Relaxed crystal structures

In2ZrBr6 (P4/mnc), relaxed in r2SCAN+rVV10:
{"group": "P4/mnc", "cell": {"a": 7.205, "c": 10.893}, "sites": [["Zr", "2a", 0, 0, 0], ["In", "4d", 0, 0.5, 0.25], ["Br", "4e", 0, 0, 0.2424], ["Br", "8h", 0.3071, 0.1943, 0]]}

CdInBr3 (Pnma), relaxed in r2SCAN+rVV10:
{"group": "Pnma", "cell": {"a": 9.42, "b": 4.086, "c": 15.304}, "sites": [["Cd", "4c", 0.1669, 0.25, 0.0558], ["In", "4c", 0.4547, 0.25, 0.8236], ["Br", "4c", 0.2893, 0.25, 0.2148], ["Br", "4c", 0.1639, 0.25, 0.4932], ["Br", "4c", 0.0237, 0.25, 0.8941]]}

LiIn3Br6 (Fm-3m), relaxed in r2SCAN+rVV10:
{"group": "Fm-3m", "cell": {"a": 10.564}, "sites": [["In", "4a", 0, 0, 0], ["Li", "4b", 0.5, 0.5, 0.5], ["In", "8c", 0.25, 0.25, 0.25], ["Br", "24e", 0.2509, 0, 0]]}

CdInBr3 (Pm-3m), relaxed in r2SCAN:
{"group": "Pm-3m", "cell": {"a": 5.461}, "sites": [["Cd", "1a", 0, 0, 0], ["In", "1b", 0.5, 0.5, 0.5], ["Br", "3d", 0.5, 0, 0]]}

LiIn3Br6 (P21/c), relaxed in r2SCAN+rVV10:
{"group": "P2_1/n", "cell": {"a": 7.239, "b": 7.56, "c": 10.634, "beta": 90.48}, "sites": [["In", "2a", 0, 0, 0], ["Li", "2d", 0, 0, 0.5], ["In", "4e", 0.5216, 0.9242, 0.2488], ["Br", "4e", 0.0755, 0.0021, 0.2482], ["Br", "4e", 0.6951, 0.1945, 0.0351], ["Br", "4e", 0.1926, 0.3002, 0.9675]]}

CuInBr4 (P-42c), relaxed in r2SCAN+rVV10:
{"group": "P-42c", "cell": {"a": 5.634, "c": 11.191}, "sites": [["Cu", "2e", 0, 0, 0], ["In", "2b", 0.5, 0, 0.25], ["Br", "8n", 0.2433, 0.2653, 0.12]]}

CdInBr3 (Pnma), relaxed in r2SCAN+rVV10:
{"group": "Pnma", "cell": {"a": 7.785, "b": 10.738, "c": 7.186}, "sites": [["Cd", "4b", 0, 0, 0.5], ["In", "4c", 0.0909, 0.25, 0.9664], ["Br", "4c", 0.4915, 0.25, 0.0967], ["Br", "8d", 0.3115, 0.0414, 0.6802]]}
